Relaxed structures from a DFT study of these cases:
- Os (P63/mmc)
- pseudomorphic Os on Ag(100)

They can include metastable forms and reference structures, such as a clean host or a free molecule. Learned potentials proposed many of the starting structures, and made any amorphous part.

Whole layers (Ag9Os, net moment 2.1 μB), relaxed in r2SCAN+rVV10 with the first 2 atoms held:
10
Lattice="2.8829 0 0 0 2.8829 0 0 0 38.3" pbc="T T F"
Ag 0 0 2
Ag 1.441 1.441 4.039
Ag 0 0 6.086
Ag 1.441 1.441 8.132
Ag 0 0 10.174
Ag 1.441 1.441 12.216
Ag 0 0 14.257
Ag 1.441 1.441 16.298
Ag 0 0 18.339
Os 1.441 1.441 20.305

Whole layers (Ag9Os), relaxed in PBEsol with the first 2 atoms held:
10
Lattice="2.8668 0 0 0 2.8668 0 0 0 38.0859" pbc="T T F"
Ag 0 0 1.989
Ag 1.433 1.433 4.016
Ag 0 0 6.051
Ag 1.433 1.433 8.087
Ag 0 0 10.12
Ag 1.433 1.433 12.154
Ag 0 0 14.186
Ag 1.433 1.433 16.213
Ag 0 0 18.254
Os 1.433 1.433 20.182

Whole layers (Ag9Os), relaxed in rev-vdW-DF2 with the first 2 atoms held:
10
Lattice="2.9051 0 0 0 2.9051 0 0 0 38.5961" pbc="T T F"
Ag 0 0 2.015
Ag 1.453 1.453 4.07
Ag 0 0 6.13
Ag 1.453 1.453 8.192
Ag 0 0 10.25
Ag 1.453 1.453 12.308
Ag 0 0 14.367
Ag 1.453 1.453 16.419
Ag 0 0 18.483
Os 1.453 1.453 20.432

Whole layers (Ag9Os, net moment 1.9 μB), relaxed in RPBE with the first 2 atoms held:
10
Lattice="2.9775 0 0 0 2.9775 0 0 0 39.5578" pbc="T T F"
Ag 0 0 2.066
Ag 1.489 1.489 4.171
Ag 0 0 6.283
Ag 1.489 1.489 8.397
Ag 0 0 10.507
Ag 1.489 1.489 12.617
Ag 0 0 14.727
Ag 1.489 1.489 16.835
Ag 0 0 18.944
Os 1.489 1.489 20.886

Whole layers (Ag9Os2, net moment 0.3 μB), relaxed in r2SCAN+rVV10 with the first 2 atoms held:
11
Lattice="2.8829 0 0 0 2.8829 0 0 0 38.3" pbc="T T F"
Ag 0 0 2
Ag 1.441 1.441 4.039
Ag 0 0 6.088
Ag 1.441 1.441 8.136
Ag 0 0 10.183
Ag 1.441 1.441 12.227
Ag 0 0 14.272
Ag 1.441 1.441 16.312
Ag 0 0 18.348
Os 1.441 1.441 20.457
Os 0 0 21.943

Whole layers (Ag9Os2), relaxed in PBEsol with the first 2 atoms held:
11
Lattice="2.8668 0 0 0 2.8668 0 0 0 38.0859" pbc="T T F"
Ag 0 0 1.989
Ag 1.433 1.433 4.016
Ag 0 0 6.05
Ag 1.433 1.433 8.085
Ag 0 0 10.118
Ag 1.433 1.433 12.15
Ag 0 0 14.181
Ag 1.433 1.433 16.209
Ag 0 0 18.238
Os 1.433 1.433 20.33
Os 0 0 21.829

Whole layers (Ag9Os2), relaxed in rev-vdW-DF2 with the first 2 atoms held:
11
Lattice="2.9051 0 0 0 2.9051 0 0 0 38.5961" pbc="T T F"
Ag 0 0 2.015
Ag 1.453 1.453 4.07
Ag 0 0 6.133
Ag 1.453 1.453 8.196
Ag 0 0 10.257
Ag 1.453 1.453 12.317
Ag 0 0 14.376
Ag 1.453 1.453 16.433
Ag 0 0 18.488
Os 1.453 1.453 20.602
Os 0 0 22.092

Whole layers (Ag9Os2, net moment 0.2 μB), relaxed in RPBE with the first 2 atoms held:
11
Lattice="2.9775 0 0 0 2.9775 0 0 0 39.5578" pbc="T T F"
Ag 0 0 2.066
Ag 1.489 1.489 4.171
Ag 0 0 6.286
Ag 1.489 1.489 8.402
Ag 0 0 10.517
Ag 1.489 1.489 12.629
Ag 0 0 14.742
Ag 1.489 1.489 16.852
Ag 0 0 18.96
Os 1.489 1.489 21.106
Os 0 0 22.541

Whole layers (Ag9Os3, net moment 0.8 μB), relaxed in r2SCAN+rVV10 with the first 2 atoms held:
12
Lattice="2.8829 0 0 0 2.8829 0 0 0 38.3" pbc="T T F"
Ag 0 0 2
Ag 1.441 1.441 4.039
Ag 0 0 6.087
Ag 1.442 1.442 8.135
Ag 0 0 10.18
Ag 1.442 1.442 12.223
Ag 0 0 14.268
Ag 1.442 1.442 16.304
Ag 0.001 0.001 18.33
Os 1.442 1.442 20.344
Os 0.001 0.001 22.061
Os 1.442 1.442 23.756

Whole layers (Ag9Os3), relaxed in PBEsol with the first 2 atoms held:
12
Lattice="2.8668 0 0 0 2.8668 0 0 0 38.0859" pbc="T T F"
Ag 0 0 1.989
Ag 1.433 1.433 4.016
Ag 2.866 2.866 6.049
Ag 1.433 1.433 8.082
Ag 2.866 2.866 10.113
Ag 1.432 1.432 12.142
Ag 2.865 2.865 14.173
Ag 1.432 1.432 16.197
Ag 2.865 2.865 18.217
Os 1.431 1.431 20.215
Os 2.864 2.864 21.957
Os 1.431 1.431 23.659

Whole layers (Ag9Os3), relaxed in rev-vdW-DF2 with the first 2 atoms held:
12
Lattice="2.9051 0 0 0 2.9051 0 0 0 38.5961" pbc="T T F"
Ag 0 0 2.015
Ag 1.453 1.453 4.07
Ag 0 0 6.131
Ag 1.453 1.453 8.194
Ag 0 0 10.253
Ag 1.452 1.452 12.312
Ag 0 0 14.371
Ag 1.452 1.452 16.423
Ag 0 0 18.467
Os 1.452 1.452 20.482
Os 0 0 22.22
Os 1.452 1.452 23.921

Whole layers (Ag9Os3, net moment 0.8 μB), relaxed in RPBE with the first 2 atoms held:
12
Lattice="2.9775 0 0 0 2.9775 0 0 0 39.5578" pbc="T T F"
Ag 0 0 2.066
Ag 1.489 1.489 4.171
Ag 0 0 6.284
Ag 1.489 1.489 8.399
Ag 0 0 10.511
Ag 1.489 1.489 12.621
Ag 0 0 14.734
Ag 1.489 1.489 16.837
Ag 0 0 18.931
Os 1.489 1.489 20.96
Os 0 0 22.664
Os 1.489 1.489 24.313

Whole layers (Ag9Os, net moment 1.4 μB), relaxed in r2SCAN+rVV10 with the first 2 atoms held:
10
Lattice="2.8829 0 0 0 2.8829 0 0 0 38.3" pbc="T T F"
Ag 0 0 2
Ag 1.441 1.441 4.039
Ag 0 0 6.086
Ag 1.441 1.441 8.134
Ag 0 0 10.178
Ag 1.441 1.441 12.219
Ag 0 0 14.26
Ag 1.441 1.441 16.297
Os 0 0 18.274
Ag 1.441 1.441 20.188

Whole layers (Ag9Os), relaxed in PBEsol with the first 2 atoms held:
10
Lattice="2.8668 0 0 0 2.8668 0 0 0 38.0859" pbc="T T F"
Ag 0 0 1.989
Ag 1.433 1.433 4.016
Ag 0 0 6.047
Ag 1.433 1.433 8.082
Ag 0 0 10.11
Ag 1.433 1.433 12.14
Ag 0 0 14.165
Ag 1.433 1.433 16.198
Os 0 0 18.147
Ag 1.433 1.433 20.031

Whole layers (Ag9Os), relaxed in rev-vdW-DF2 with the first 2 atoms held:
10
Lattice="2.9051 0 0 0 2.9051 0 0 0 38.5961" pbc="T T F"
Ag 0 0 2.015
Ag 1.453 1.453 4.07
Ag 0 0 6.129
Ag 1.453 1.453 8.192
Ag 0 0 10.247
Ag 1.453 1.453 12.305
Ag 0 0 14.358
Ag 1.453 1.453 16.412
Os 0 0 18.375
Ag 1.453 1.453 20.279

Whole layers (Ag9Os, net moment 1.1 μB), relaxed in RPBE with the first 2 atoms held:
10
Lattice="2.9775 0 0 0 2.9775 0 0 0 39.5578" pbc="T T F"
Ag 0 0 2.066
Ag 1.489 1.489 4.171
Ag 0 0 6.284
Ag 1.489 1.489 8.4
Ag 0 0 10.51
Ag 1.489 1.489 12.621
Ag 0 0 14.731
Ag 1.489 1.489 16.841
Os 0 0 18.805
Ag 1.489 1.489 20.698
